Relaxed structures: Ta2InSe2S2

The S and Se atoms of Ta2InSe2S2 were arranged in different patterns on the sites that they share. All patterns used one cell of 14 atoms with 8 of these sites, and the atoms and the lattice relaxed.

Ta2InSe2S2 (Imm2), relaxed in PBEsol (GPAW):
{"group": "Imm2", "cell": {"a": 3.382, "b": 15.748, "c": 5.809}, "sites": [["In", "2a", 0, 0, 0.9953], ["S", "4d", 0, 0.3446, 0.3642], ["Se", "4d", 0, 0.1403, 0.3654], ["Ta", "4d", 0, 0.2511, 0.0307]]}

Ta2InSe2S2 (Cm), relaxed in PBEsol (GPAW):
{"group": "Cm", "cell": {"a": 6.734, "b": 15.934, "c": 6.748, "beta": 119.92}, "sites": [["In", "2a", 0.0086, 0, 0.0289], ["In", "2a", 0.0857, 0, 0.5363], ["S", "4b", 0.3559, 0.1564, 0.6772], ["S", "4b", 0.356, 0.3442, 0.1766], ["Se", "4b", 0.3542, 0.3572, 0.6756], ["Se", "4b", 0.3575, 0.1416, 0.1766], ["Ta", "4b", 0.0204, 0.2508, 0.5073], ["Ta", "4b", 0.0246, 0.2499, 0.012]]}

Ta2InSe2S2 (Cc), Cc order with 71% unlike pairs, relaxed in PBEsol (GPAW):
{"group": "Cc", "cell": {"a": 6.749, "b": 16.211, "c": 6.732, "beta": 120.02}, "sites": [["In", "4a", 0.4433, 0.4806, 0.9483], ["S", "4a", 0.145, 0.1564, 0.3242], ["S", "4a", 0.1454, 0.3418, 0.8272], ["Se", "4a", 0.144, 0.3565, 0.3251], ["Se", "4a", 0.1488, 0.1451, 0.8309], ["Ta", "4a", 0.4751, 0.2502, 0.4937], ["Ta", "4a", 0.4827, 0.2495, 0.9926]]}

Ta2InSe2S2 (Cc), Cc order with 57% unlike pairs, relaxed in r2SCAN (VASP):
{"group": "Cc", "cell": {"a": 6.834, "b": 16.5, "c": 6.838, "beta": 119.98}, "sites": [["In", "4a", 0.0511, 0.0177, 0.0121], ["S", "4a", 0.3547, 0.3443, 0.1808], ["S", "4a", 0.3551, 0.1559, 0.1805], ["Se", "4a", 0.3544, 0.3491, 0.6783], ["Se", "4a", 0.357, 0.15, 0.6796], ["Ta", "4a", 0.015, 0.2497, 0.5197], ["Ta", "4a", 0.0286, 0.2509, 0.007]]}

Ta2InSe2S2 (Cc), Cc order with 57% unlike pairs, relaxed in PBEsol (GPAW):
{"group": "Cc", "cell": {"a": 6.749, "b": 16.059, "c": 6.753, "beta": 119.97}, "sites": [["In", "4a", 0.0508, 0.0096, 0.0139], ["S", "4a", 0.3547, 0.1531, 0.1798], ["S", "4a", 0.3549, 0.3473, 0.1804], ["Se", "4a", 0.354, 0.3525, 0.678], ["Se", "4a", 0.3577, 0.1467, 0.6799], ["Ta", "4a", 0.016, 0.2498, 0.5186], ["Ta", "4a", 0.0277, 0.2508, 0.0072]]}
